Relaxed structures: amorphous SiO2/HfO2 with an oxide layer of 75% Mo and 25% Al

Each slab has the added oxide between SiO2 below and HfO2 above. Learned potentials melted, quenched and relaxed it. DFT then relaxed only its middle, for up to 12 steps.

A slab (Al2Hf24Mo6O117Si24), relaxed in r2SCAN:
173
Lattice="10.5 0 0 0 10.5 0 0 0 30" pbc="T T F"
O 3.967 4.629 5.002
O 3.258 1.998 5.237
O 1.226 3.705 5.293
O 4.621 7.228 5.335
Si 2.859 3.557 5.597
O 6.643 5.344 5.665
Si 5.016 5.669 5.749
O 9.304 4.615 6.045
O 6.356 9.007 6
O 9.648 1.973 6.066
O 8.404 7.239 6.103
O 3.869 9.921 6.054
O 8.76 9.915 6.226
Si 10.417 3.417 6.276
Si 4.815 8.59 6.269
Si 8.084 5.656 6.43
Si 3.644 0.997 6.484
Si 7.81 8.662 6.631
Si 8.967 0.831 7.014
O 5.014 1.647 7.073
O 2.965 3.715 7.208
O 4.716 5.544 7.327
O 2.458 1.23 7.626
O 7.546 1.38 7.573
O 0.539 3.223 7.795
O 4.599 8.04 7.798
O 2.336 6.853 7.982
O 8.011 5.58 8.058
Si 6.07 1.26 8.22
Si 2.073 2.758 8.161
Si 3.93 6.607 8.225
O 9.85 0.458 8.309
O 7.625 8.585 8.265
O 5.637 10.237 8.588
O 10.43 6.488 8.782
O 0.984 8.976 8.874
Si 1.23 7.397 9.038
Si 9.04 5.814 9.288
Si 6.697 9.317 9.409
O 5.956 2.268 9.476
Si 0.069 10.138 9.512
O 2.461 3.071 9.68
O 4.131 6.12 9.741
O 9.391 4.42 10.066
O 7.615 10.426 10.167
O 0.742 0.755 10.441
O 8.247 6.731 10.367
O 1.802 7.118 10.538
O 5.907 8.512 10.581
O 9.745 9.176 10.558
Si 5.962 2.683 11.041
Si 3.126 6.318 11.002
O 8.945 2.093 11.052
Si 2.905 3.321 11.233
O 7.073 3.839 11.307
Si 7.932 0.83 11.455
O 4.473 3.043 11.479
Si 8.718 3.851 11.451
Al 0.345 1.987 11.559
O 2.681 4.895 11.601
O 6.527 1.438 11.946
Si 8.072 6.663 11.974
O 3.975 7.222 12.022
Si 5.447 7.894 12.02
O 1.918 2.452 12.126
Si 9.671 9.192 12.173
O 8.764 5.268 12.442
O 6.52 6.745 12.386
O 10.071 3.38 12.525
O 8.8 0.036 12.559
O 8.824 7.903 12.659
O 0.586 9.211 12.888
O 5.315 8.97 13.253
O 0.707 6.347 13.422
Mo 0.085 4.742 13.871
Al 1.006 8.02 14.052
O 2.705 8.103 14.457
O 1.471 4.084 14.849
Mo 4.358 8.647 14.873
O 9.362 4.879 14.969
O 6.599 3.378 15.272
O 10.49 8.105 15.426
O 5.119 7.404 15.696
O 4.222 9.996 15.97
O 3.111 2.402 16.177
Si 1.841 3.37 16.345
O 0.478 2.503 16.6
O 1.707 0.115 16.898
O 9.413 0.369 16.863
Mo 6.584 2.896 16.891
O 5.757 1.296 17.005
O 10.235 5.945 17.123
Mo 10.41 7.616 17.173
Hf 3.689 1.008 17.482
Mo 0.309 0.927 17.617
O 8.214 3.224 17.589
O 1.992 4.351 17.586
O 1.59 8.08 17.692
O 8.852 8.38 17.683
O 5.395 3.902 17.828
O 2.15 1.714 18.817
O 3.604 9.998 19.085
O 4.455 1.998 19.212
O 0.109 10.127 19.185
O 10.245 2.161 19.254
Hf 1.586 3.656 19.441
O 10.355 4.702 19.436
O 6.909 10.02 19.433
O 6.873 4.739 19.539
O 3.578 7.487 19.542
O 6.892 7.547 19.484
O 10.448 7.569 19.515
O 6.906 2.34 19.594
Hf 1.829 8.709 19.642
Hf 8.666 3.571 19.676
O 3.613 4.374 19.682
Hf 8.6 8.804 19.658
Mo 5.33 3.649 19.831
Hf 5.239 8.835 19.849
Hf 3.41 1.05 20.773
Hf 0.044 0.939 20.915
Hf 10.438 6.147 20.948
Hf 6.981 0.896 20.953
O 1.709 5.09 21.017
Hf 3.456 6.121 21.003
Hf 6.994 6.233 21
O 1.811 10.283 21.037
O 8.804 10.341 21.059
O 8.678 5.079 21.183
O 5.125 10.369 21.189
O 1.736 2.376 21.306
O 5.26 5.044 21.261
O 8.782 2.355 21.37
O 5.181 2.484 21.41
O 1.751 7.575 21.38
O 8.678 7.616 21.385
O 5.25 7.603 21.46
O 3.481 1.228 23.061
O 6.978 1.23 23.059
O 10.476 1.228 23.056
O 3.48 6.478 23.059
O 6.974 6.479 23.061
O 10.479 6.477 23.057
O 3.482 3.755 23.252
O 6.975 3.756 23.253
O 10.48 3.753 23.252
O 3.481 9.005 23.253
O 6.976 9.006 23.251
O 10.478 9.005 23.252
Hf 1.731 2.639 23.539
Hf 5.228 2.638 23.544
Hf 8.727 2.639 23.541
Hf 1.729 7.89 23.538
Hf 5.229 7.888 23.542
Hf 8.728 7.89 23.541
Hf 3.48 5.224 24.643
Hf 6.978 5.224 24.645
Hf 10.48 5.225 24.64
Hf 3.481 10.474 24.643
Hf 6.979 10.475 24.643
Hf 10.479 10.477 24.641
O 1.725 1.27 25.013
O 5.232 1.269 25.019
O 8.731 1.269 25.016
O 1.726 6.519 25.01
O 5.229 6.517 25.017
O 8.73 6.516 25.011
O 1.732 4.077 25.067
O 5.227 4.074 25.074
O 8.728 4.075 25.067
O 1.731 9.329 25.065
O 5.229 9.326 25.07
O 8.728 9.327 25.067

A slab (Al2Hf24Mo6O117Si24), relaxed in r2SCAN:
173
Lattice="10.5 0 0 0 10.5 0 0 0 30" pbc="T T F"
O 2.502 4.258 5.008
O 5.231 5.897 5.231
O 10.445 3.09 5.427
Si 3.899 4.96 5.658
O 7.493 2.953 5.852
O 7.966 6.501 5.887
Si 1.437 3.488 6.021
O 4.702 3.563 5.986
Si 9.06 3.06 6.367
Si 6.396 6.218 6.374
O 0.376 6.528 6.4
O 3.147 6.063 6.63
O 2.119 2.193 6.685
Si 6.14 3.351 6.735
Si 9.309 6.097 6.77
O 9.16 4.525 7.011
O 5.918 7.503 7.23
O 6.425 4.864 7.312
Si 1.668 5.991 7.321
O 9.197 1.808 7.401
O 1.319 4.409 7.381
O 5.834 2.175 7.804
O 5.696 10.062 7.969
O 3.481 0.656 8.05
Si 2.323 1.757 8.238
O 9.209 6.753 8.218
Si 6.169 8.598 8.39
Si 5.029 0.92 8.469
O 7.749 8.847 8.581
O 0.892 1.212 8.759
O 1.892 6.64 8.8
Si 9.854 1.72 8.883
O 3.009 2.768 9.325
Si 8.789 7.847 9.305
O 9.782 3.146 9.664
O 9.053 0.654 9.767
O 5.485 8.042 9.78
O 5.109 1.22 10.047
O 9.948 8.732 9.967
Si 1.692 6.193 10.36
Si 3.901 2.163 10.582
O 0.329 5.345 10.64
O 8.062 7.171 10.575
O 2.991 5.364 10.821
Si 9.71 10.107 10.809
Si 9.818 4.094 10.977
O 1.712 7.559 11.242
O 0.661 0.048 11.259
O 8.329 4.716 11.274
O 2.94 1.216 11.405
O 4.495 3.366 11.444
Si 5.63 7.924 11.37
Si 7.994 6.186 11.861
O 6.34 9.175 12.044
Si 3.449 4.438 12.079
O 6.33 6.563 12.135
O 4.209 7.689 12.118
O 8.714 10.079 12.071
Si 1.848 0.428 12.25
O 10.204 3.247 12.304
Si 2.623 8.049 12.469
O 2.157 3.678 12.616
O 2.597 9.613 12.769
Si 7.491 9.738 13.044
O 8.803 6.512 13.173
Si 0.939 2.93 13.326
O 4.107 5.203 13.267
O 1.262 1.348 13.417
O 0.066 8.592 13.441
Al 5.179 6.436 13.662
O 6.802 0.457 13.848
O 2.266 7.284 13.827
O 7.923 8.701 14.213
O 6.298 5.483 14.636
Mo 9.596 7.825 14.561
O 4.216 1.237 14.697
O 0.763 3.409 14.842
O 4.601 7.577 14.867
O 9.424 1.037 15.006
O 10.448 6.278 15.204
Si 3.048 7.393 15.249
Mo 5.773 1.033 15.294
O 8.617 4.24 15.308
O 6.399 2.565 15.611
O 2.876 5.812 15.788
Mo 7.331 5.222 16.02
O 10.091 8.658 16.088
Hf 10.465 4.573 16.183
O 2.386 8.354 16.331
O 7.74 6.922 16.512
Mo 9.907 1.108 16.623
O 3.978 3.355 16.579
O 5.664 0.061 16.944
O 1.041 0.405 16.918
Mo 3.314 4.763 17.197
O 9.709 2.811 17.268
O 6.447 4.536 17.368
O 8.84 0.028 17.548
O 1.498 4.58 17.741
O 9.163 5.278 17.681
Hf 0.982 8.926 17.656
O 4.442 5.813 18.079
Al 8.408 6.837 18.229
O 3.994 1.256 18.675
O 9.867 7.848 18.65
Mo 5.226 0.011 18.778
O 1.922 7.758 19.021
O 7.369 8.112 19.034
O 4.377 9.007 19.043
O 7.201 2.995 19.187
O 7.022 0.246 19.266
O 3.598 3.802 19.288
Hf 9.021 3.95 19.331
Hf 5.667 4.527 19.413
Hf 8.775 9.634 19.468
O 0.274 10.091 19.454
O 0.246 2.806 19.582
O 7.592 5.637 19.612
Hf 1.631 4.442 19.874
O 10.351 5.457 20.094
O 5.216 6.113 20.548
Hf 0.488 7.387 20.538
Hf 3.598 7.605 20.592
O 5.284 0.747 20.716
Hf 3.695 2.033 20.696
O 2.28 0.709 20.805
Hf 0.425 1.265 20.835
Hf 7.173 1.787 20.811
O 2.251 6.057 20.812
Hf 6.936 7.239 20.819
O 8.904 0.624 20.896
O 5.517 3.304 21.136
O 8.982 8.264 21.136
O 8.711 3.291 21.235
O 2.03 3.198 21.329
O 5.457 8.489 21.275
O 1.993 8.567 21.34
O 0.223 2.055 22.877
O 3.72 2.055 22.877
O 7.222 2.058 22.876
O 0.224 7.306 22.879
O 3.721 7.306 22.88
O 7.225 7.307 22.879
O 0.228 4.583 23.074
O 3.727 4.582 23.073
O 7.228 4.584 23.071
O 0.227 9.832 23.073
O 3.726 9.831 23.073
O 7.227 9.833 23.07
Hf 1.976 3.467 23.363
Hf 5.477 3.469 23.361
Hf 8.977 3.469 23.361
Hf 1.976 8.718 23.365
Hf 5.476 8.72 23.362
Hf 8.976 8.719 23.363
Hf 0.227 0.804 24.461
Hf 3.727 0.805 24.462
Hf 7.227 0.805 24.46
Hf 0.229 6.054 24.463
Hf 3.729 6.052 24.463
Hf 7.228 6.054 24.463
O 1.973 2.097 24.836
O 5.474 2.099 24.832
O 8.974 2.099 24.832
O 1.974 7.347 24.838
O 5.474 7.348 24.835
O 8.976 7.348 24.837
O 1.979 4.906 24.888
O 5.479 4.907 24.887
O 8.978 4.907 24.887
O 1.977 10.156 24.887
O 5.478 10.157 24.886
O 8.976 10.157 24.887

A slab (Al2Hf24Mo6O117Si24), relaxed in r2SCAN:
173
Lattice="10.5 0 0 0 10.5 0 0 0 30" pbc="T T F"
O 4.016 4.548 5.156
O 9.2 5.596 5.228
O 5.059 8.904 5.237
O 1.372 5.433 5.275
O 3.246 7.139 5.335
O 6.581 5.103 5.362
O 7.426 7.683 5.401
O 5.934 2.507 5.52
O 7.062 10.428 5.474
O 8.515 2.015 5.623
O 2.529 9.743 5.614
Si 2.9 5.617 5.743
O 0.161 3.307 5.796
Si 5.436 4.038 5.827
Si 7.759 6.128 5.81
O 0.315 0.647 5.926
Si 0.003 4.905 5.949
Si 3.629 8.592 5.907
Si 6.535 8.962 5.903
Si 7.073 1.446 6.053
Si 9.963 1.967 6.326
Si 1.467 10.311 6.699
O 5.168 4.098 7.443
O 2.956 5.472 7.369
O 7.894 6.068 7.421
O 0.84 8.974 7.417
O 10.377 5.223 7.548
O 3.792 8.636 7.543
O 6.391 8.9 7.542
O 7.075 1.338 7.672
O 2.117 0.875 7.772
O 9.82 1.981 7.946
O 5.305 6.587 7.902
Si 4.356 5.309 8.167
O 4.625 1.343 8.251
Si 5.158 8.145 8.284
Si 9.157 5.873 8.401
Si 0.051 8.684 8.812
Si 6.094 1.594 8.917
O 9.657 7.345 8.873
Si 3.187 1.143 8.972
O 9.652 10.016 8.996
Si 9.798 1.097 9.286
O 6.472 3.054 9.54
O 8.637 4.855 9.547
O 4.043 5.33 9.75
O 5.099 8.236 9.885
O 3.18 2.455 9.957
O 1.101 8.581 10.03
O 3.061 10.373 9.976
O 6.088 0.505 10.123
O 8.557 1.421 10.245
O 0.607 1.481 10.177
Si 7.426 4.12 10.337
O 6.402 5.25 10.848
Si 2.095 9.464 10.924
Si 4.832 5.285 11.169
Si 4.663 8.256 11.435
Si 3.478 2.588 11.563
Si 5.831 0.489 11.723
O 8.024 3.417 11.656
O 3.096 8.472 11.692
Si 0.822 1.375 11.804
Si 8.431 1.864 11.809
O 4.112 4.048 11.92
O 1.305 10.343 12.024
O 4.566 1.464 12.05
O 4.803 6.712 12.08
O 5.513 9.437 12.156
O 2.027 2.361 12.271
O 7.198 1.011 12.454
O 9.883 1.644 12.506
O 10.41 5.353 12.593
O 5.961 4.818 14.01
O 8.662 3.821 14.143
Mo 9.649 5.361 14.094
O 2.84 5.958 14.242
O 8.715 6.886 14.196
Hf 4.819 6.304 14.491
O 1.072 8.232 14.572
Al 7.128 4.066 15.032
O 6.121 7.687 15.187
O 0.47 5.609 15.344
Mo 1.85 7.01 15.41
O 3.636 7.822 15.644
O 8.804 1.253 16.048
O 7.981 5.275 16.076
Hf 7.854 7.278 16.138
O 4.83 5.379 16.318
O 8.96 8.973 16.422
O 6.431 10.238 16.443
O 6.702 3.226 16.547
Hf 4.884 8.825 16.868
Mo 8.119 10.493 16.934
O 3.965 2.891 16.97
O 9.835 3.543 17.046
O 3.853 10.481 17.017
O 1.636 7.236 17.225
Al 8.058 4.085 17.495
Mo 5.043 4.183 17.622
O 1.543 1.943 17.791
O 6.525 7.773 17.75
O 8.756 6.636 17.982
Hf 3.513 1.364 18.308
O 6.661 4.885 18.426
Mo 0.223 2.916 18.475
O 8.25 0.32 18.709
O 3.99 8.367 18.653
O 4.076 5.058 18.86
O 8.663 3.32 19.019
O 5.039 2.651 19.143
O 1.066 4.319 19.131
Hf 1.95 7.972 19.065
O 1.503 9.879 19.139
Mo 7.568 6.985 19.283
O 4.849 0.191 19.692
O 8.183 8.468 19.948
O 10.468 1.794 19.953
O 0.536 6.994 20.019
O 5.788 7.1 20.335
O 2.917 1.647 20.436
O 8.085 5.733 20.4
O 3.079 6.958 20.628
Hf 4.622 8.855 20.554
Hf 8.122 10.442 20.75
Hf 1.311 0.414 20.814
Hf 8.079 3.71 20.824
Hf 4.541 5.544 20.791
Hf 5.04 1.824 20.902
O 7.142 1.777 20.907
Hf 1.147 5.4 20.909
O 6.091 4.131 21.333
O 9.98 4.271 21.404
O 2.927 4.415 21.389
O 2.892 9.538 21.39
O 6.384 9.601 21.41
O 9.96 9.981 21.371
O 1.161 0.419 23.013
O 4.663 0.418 23.011
O 8.16 0.418 23.015
O 1.162 5.666 23.001
O 4.664 5.668 23
O 8.162 5.666 23
O 1.162 3.138 23.2
O 4.659 3.139 23.201
O 8.16 3.139 23.202
O 1.162 8.393 23.205
O 4.66 8.391 23.204
O 8.162 8.392 23.206
Hf 2.911 4.252 23.484
Hf 6.41 4.253 23.483
Hf 9.912 4.253 23.482
Hf 2.912 9.504 23.495
Hf 6.411 9.505 23.496
Hf 9.912 9.506 23.497
Hf 1.161 1.669 24.595
Hf 4.661 1.667 24.594
Hf 8.16 1.671 24.596
Hf 1.161 6.914 24.587
Hf 4.66 6.914 24.587
Hf 8.161 6.913 24.587
O 2.915 0.37 24.969
O 6.409 0.372 24.971
O 9.912 0.373 24.972
O 2.909 2.812 25.015
O 6.409 2.814 25.013
O 9.911 2.814 25.012
O 2.912 5.618 24.957
O 6.414 5.619 24.957
O 9.911 5.618 24.957
O 2.91 8.058 25.017
O 6.409 8.059 25.016
O 9.911 8.059 25.016

A slab (Al2Hf24Mo6O117Si24), relaxed in r2SCAN:
173
Lattice="10.5 0 0 0 10.5 0 0 0 30" pbc="T T F"
O 6.726 3.791 5.003
O 4.233 2.712 5.073
O 1.91 1.123 5.463
O 9.252 4.657 5.499
Si 5.255 3.833 5.688
O 4.84 5.424 5.667
O 0.233 6.815 5.816
O 0.331 9.541 5.838
Si 3.357 1.663 5.989
Si 7.985 3.82 6.031
O 4.16 0.255 6.217
O 8.288 2.269 6.35
O 8.543 8.26 6.292
Si 10.364 5.351 6.455
Si 10.164 8.204 6.451
Si 1.011 0.326 6.564
O 1.026 4.237 6.597
O 6.202 9.382 6.691
O 4.175 7.852 6.823
Si 4.406 6.244 7.033
Si 4.647 9.438 7.07
O 10.489 1.35 7.269
O 2.946 2.609 7.27
O 5.408 3.419 7.285
Si 7.622 9.087 7.345
O 7.623 4.59 7.421
O 3.037 5.492 7.423
Si 8.918 1.454 7.588
Si 2.288 4.052 7.599
O 8.337 10.475 7.681
O 1.908 10.267 7.788
O 9.9 5.67 7.987
O 10.433 8.205 8.065
O 5.475 5.844 8.241
Si 6.268 4.406 8.274
O 4.267 9.809 8.611
O 7.386 8.302 8.73
O 8.599 2.178 8.985
Si 10.288 6.881 8.993
O 1.687 3.876 9.098
Si 1.707 0.049 9.4
O 6.867 3.981 9.723
O 2.933 1.079 9.878
O 0.945 6.218 9.925
O 0.24 0.261 9.998
Si 8.328 3.291 10.123
O 9.08 7.069 10.089
Si 3.877 10.242 10.07
O 9.695 4.17 10.243
Si 0.785 4.597 10.237
O 2.477 9.294 10.23
Si 7.903 8.163 10.257
O 8.642 9.448 10.956
O 5.138 10.05 11.029
O 6.54 7.803 11.097
Si 10.082 10.107 11.38
O 8.048 2.59 11.547
O 1.384 4.198 11.665
Si 5.304 8.595 11.809
O 3.786 8.066 11.892
O 0.657 9.038 11.945
O 9.769 0.821 12.415
Si 2.295 8.845 12.36
O 2.744 10.421 12.633
O 3.306 2.658 12.705
Si 8.654 1.916 12.884
Si 2.068 3.696 13.04
O 5.871 8.88 13.323
O 5.041 0.884 13.369
Si 3.444 1.184 13.372
O 7.502 1.108 13.699
O 7.32 5.118 13.736
O 2.093 7.917 13.667
O 1.115 2.612 13.818
O 9.079 3.064 13.941
O 2.341 4.96 13.984
Mo 6.29 10.366 14.315
O 10.117 5.61 14.427
Mo 8.577 4.692 14.767
O 2.962 1.162 14.936
Hf 1.407 6.527 14.856
O 7.776 9.484 15.125
O 10.419 8.093 15.279
O 10.267 0.93 15.578
Mo 1.071 1.993 15.606
O 8.007 6.743 15.654
O 5.318 10.418 15.731
Mo 8.824 8.219 15.969
O 0.617 3.601 16.247
O 8.001 4.283 16.404
Al 3.562 0.374 16.521
O 2.916 9.227 16.496
O 4.715 7.172 16.713
O 2.012 6.504 16.757
O 2.005 1.454 17.102
O 9.927 6.01 17.613
Mo 3.447 7.838 17.587
O 8.941 8.561 17.691
O 4.361 1.204 17.786
O 3.212 4.141 17.867
Hf 1.041 4.676 18.004
Al 3.23 2.379 18.334
Hf 8.09 4.816 18.521
O 9.78 3.621 18.634
O 4.315 9.031 18.683
O 6.422 3.517 18.781
O 1.35 8.745 18.902
O 6.277 6.003 19.029
Hf 10.207 7.505 19.07
O 3.522 6.618 19.16
O 1.598 2.857 19.251
Hf 4.577 4.82 19.299
O 1.032 6.008 19.512
O 6.827 9.763 19.691
O 8.633 6.433 19.792
O 4.228 2.826 19.922
O 9.638 9.771 19.974
O 2.942 0.611 20.543
Hf 9.812 2.83 20.492
Hf 4.584 9.773 20.511
Hf 6.452 2.752 20.649
O 8.154 3.983 20.552
Hf 1.349 9.807 20.642
O 8.197 1.385 20.885
O 3.104 4.79 20.944
Hf 6.928 6.572 20.858
Hf 2.287 6.67 20.902
Mo 8.085 9.914 20.853
Hf 2.451 2.817 21.024
O 3.017 8.566 21.057
O 5.735 4.681 21.243
O 5.556 0.969 21.316
O 0.496 1.23 21.268
O 0.469 4.145 21.343
O 0.507 7.922 21.25
O 5.549 8.011 21.279
O 8.154 8.242 21.472
O 1.659 2.827 22.925
O 6.909 2.829 22.924
O 1.657 6.317 22.927
O 6.908 6.319 22.927
O 1.655 9.818 22.923
O 6.905 9.823 22.921
O 4.381 2.819 23.125
O 9.63 2.821 23.119
O 4.379 6.317 23.126
O 9.629 6.32 23.122
O 4.377 9.815 23.119
O 9.628 9.821 23.113
Hf 0.243 1.071 23.405
Hf 5.49 1.067 23.407
Hf 0.245 4.57 23.409
Hf 5.496 4.569 23.413
Hf 0.242 8.07 23.406
Hf 5.491 8.067 23.409
Hf 2.907 2.817 24.512
Hf 8.157 2.819 24.509
Hf 2.905 6.315 24.514
Hf 8.157 6.32 24.512
Hf 2.904 9.813 24.51
Hf 8.156 9.819 24.505
O 1.609 1.071 24.879
O 4.049 1.062 24.932
O 6.86 1.073 24.878
O 9.301 1.067 24.93
O 1.612 4.57 24.887
O 4.055 4.565 24.939
O 6.863 4.572 24.888
O 9.305 4.568 24.932
O 1.608 8.067 24.882
O 4.05 8.067 24.937
O 6.861 8.074 24.88
O 9.301 8.073 24.931

A slab (Al2Hf24Mo6O117Si24), relaxed in r2SCAN:
173
Lattice="10.5 0 0 0 10.5 0 0 0 31" pbc="T T F"
O 2.177 1.953 5.316
O 4.917 3.121 5.578
O 10.025 1.533 5.734
O 7.594 2.522 5.831
O 1.139 9.95 5.836
O 7.888 10.375 5.963
Si 1.027 1.058 6.095
Si 3.613 2.255 6.089
O 4.228 0.771 6.263
Si 8.544 1.323 6.379
Si 6.32 3.353 6.415
O 6.665 4.953 6.423
O 7.317 7.693 6.36
O 0.892 7.412 6.575
O 9.104 5.886 6.696
O 3.289 8.769 6.714
O 0.946 4.78 6.917
Si 1.653 8.799 6.883
Si 7.544 6.204 7.003
Si 7.343 9.203 6.963
Si 0.102 6.146 7.225
Si 4.272 9.977 7.233
O 3.107 3.1 7.389
O 5.803 9.532 7.355
O 1.308 1.248 7.7
O 6.145 2.661 7.894
Si 2.081 4.221 7.925
O 8.712 1.345 8.024
O 8.376 9.32 8.243
O 3.034 5.487 8.28
O 1.35 9.315 8.425
O 3.615 0.023 8.618
O 7.179 6.339 8.582
Si 2.012 0.276 8.811
O 10.498 6.438 8.805
Si 8.544 0.18 9.148
O 5.302 4.577 9.281
Si 5.774 3.057 9.421
O 1.49 3.767 9.359
Si 4.036 5.516 9.531
O 4.696 6.965 9.607
Si 6.306 6.983 9.825
O 6.528 8.556 9.902
O 7.169 0.437 10.012
O 9.303 4.391 10.041
O 4.554 2.236 10.08
Si 10.017 5.858 10.233
O 9.757 0.154 10.252
O 2.192 0.88 10.286
O 7.059 3.062 10.374
Si 1.795 4.434 10.823
Si 6.22 9.857 10.77
Si 3.717 1.12 10.905
O 3.312 4.991 10.876
O 4.691 10.328 10.982
Si 8.421 3.498 11.088
O 0.863 5.714 11.094
O 9.057 6.772 11.171
O 6.58 6.353 11.314
O 9.121 2.196 11.699
Si 9.83 0.745 11.806
O 1.418 3.35 11.893
Si 7.94 6.109 12.171
O 8.136 4.504 12.331
O 6.69 9.498 12.26
O 3.332 1.62 12.399
O 0.781 0.937 12.499
Si 1.837 2.127 12.841
O 9.098 10.221 12.84
O 8.024 6.615 13.72
Si 6.161 9.492 13.758
O 2.502 7.808 13.913
O 5.155 8.223 13.947
O 5.46 0.425 14.141
O 1.823 2.748 14.311
O 3.744 5.384 14.464
O 10.479 8.699 14.612
O 7.41 9.403 14.756
Mo 9.203 10.075 14.776
O 9.901 1.085 14.878
Mo 4.455 6.87 15.034
O 4.602 2.893 15.089
O 10.476 5.598 15.102
Mo 8.818 5.918 15.347
Mo 1.72 8.542 15.256
O 2.297 10.112 15.372
Mo 5.624 1.542 15.641
O 7.437 1.736 15.634
Hf 2.826 3.641 15.735
O 8.128 4.417 15.909
O 5.804 6.406 15.926
O 3.286 7.592 16.276
O 9.121 9.74 16.62
O 8.812 7.117 16.656
O 5.071 0.378 16.814
O 2.556 2.212 16.924
O 9.716 2.322 17.064
O 1.045 7.866 17.116
O 5.882 2.69 17.348
O 2.918 5.096 17.28
Mo 8.078 2.561 17.377
Al 2.366 6.758 17.75
Hf 9.785 8.554 18.021
O 7.72 1.258 18.532
O 8.219 4.034 18.532
Hf 1.668 1.637 18.648
O 0.365 10.472 18.645
O 3.286 0.302 18.729
Hf 4.948 1.509 18.749
O 3.743 7.265 18.779
O 0.861 3.461 18.91
O 3.526 2.836 19.308
O 1.563 6.093 19.284
O 9.372 6.754 19.27
Hf 3.583 4.818 19.39
O 5.496 4.8 19.528
O 5.62 10.102 19.532
Hf 10.185 4.8 19.602
Hf 3.83 9.055 19.571
O 8.854 9.185 19.793
O 1.882 8.89 20.128
Hf 7.087 3.914 20.319
Hf 7.356 0.004 20.521
O 6.034 2.033 20.459
O 1.626 1.3 20.692
Hf 0.248 10.223 20.698
O 9.082 3.675 20.811
O 9.038 1.014 20.943
Hf 1.811 7.11 21.131
Hf 8.809 7.369 21.149
O 3.275 5.56 21.286
O 0.177 5.743 21.393
O 7.391 5.675 21.38
O 4.028 8.316 21.423
O 7.064 8.52 21.463
O 0.028 8.328 21.614
Al 5.535 8.129 22.182
O 3.75 3.176 22.289
O 7.175 3.172 22.344
O 0.359 3.141 22.445
O 6.936 0.499 22.477
O 0.29 0.585 22.6
O 3.811 0.667 22.57
Hf 9.125 2.268 22.606
Hf 2.06 2.062 22.657
Hf 5.402 2.122 22.756
O 1.958 6.619 23.159
O 5.46 6.618 23.154
O 8.973 6.615 23.158
Hf 0.23 5.082 23.358
Hf 3.73 5.085 23.356
Hf 7.235 5.083 23.356
O 1.963 9.19 23.836
O 5.469 9.191 23.824
O 8.963 9.186 23.839
O 1.979 4.096 23.855
O 5.48 4.099 23.853
O 8.979 4.092 23.863
Hf 0.209 10.288 24.383
Hf 3.71 10.291 24.373
Hf 7.211 10.29 24.384
O 1.969 1.126 24.538
O 5.467 1.126 24.54
O 8.97 1.122 24.556
Hf 1.966 7.522 24.965
Hf 5.467 7.527 24.959
Hf 8.969 7.518 24.966
O 0.22 6.267 25.103
O 3.72 6.271 25.097
O 7.22 6.273 25.094
O 0.215 8.708 25.684
O 3.722 8.713 25.676
O 7.209 8.711 25.685
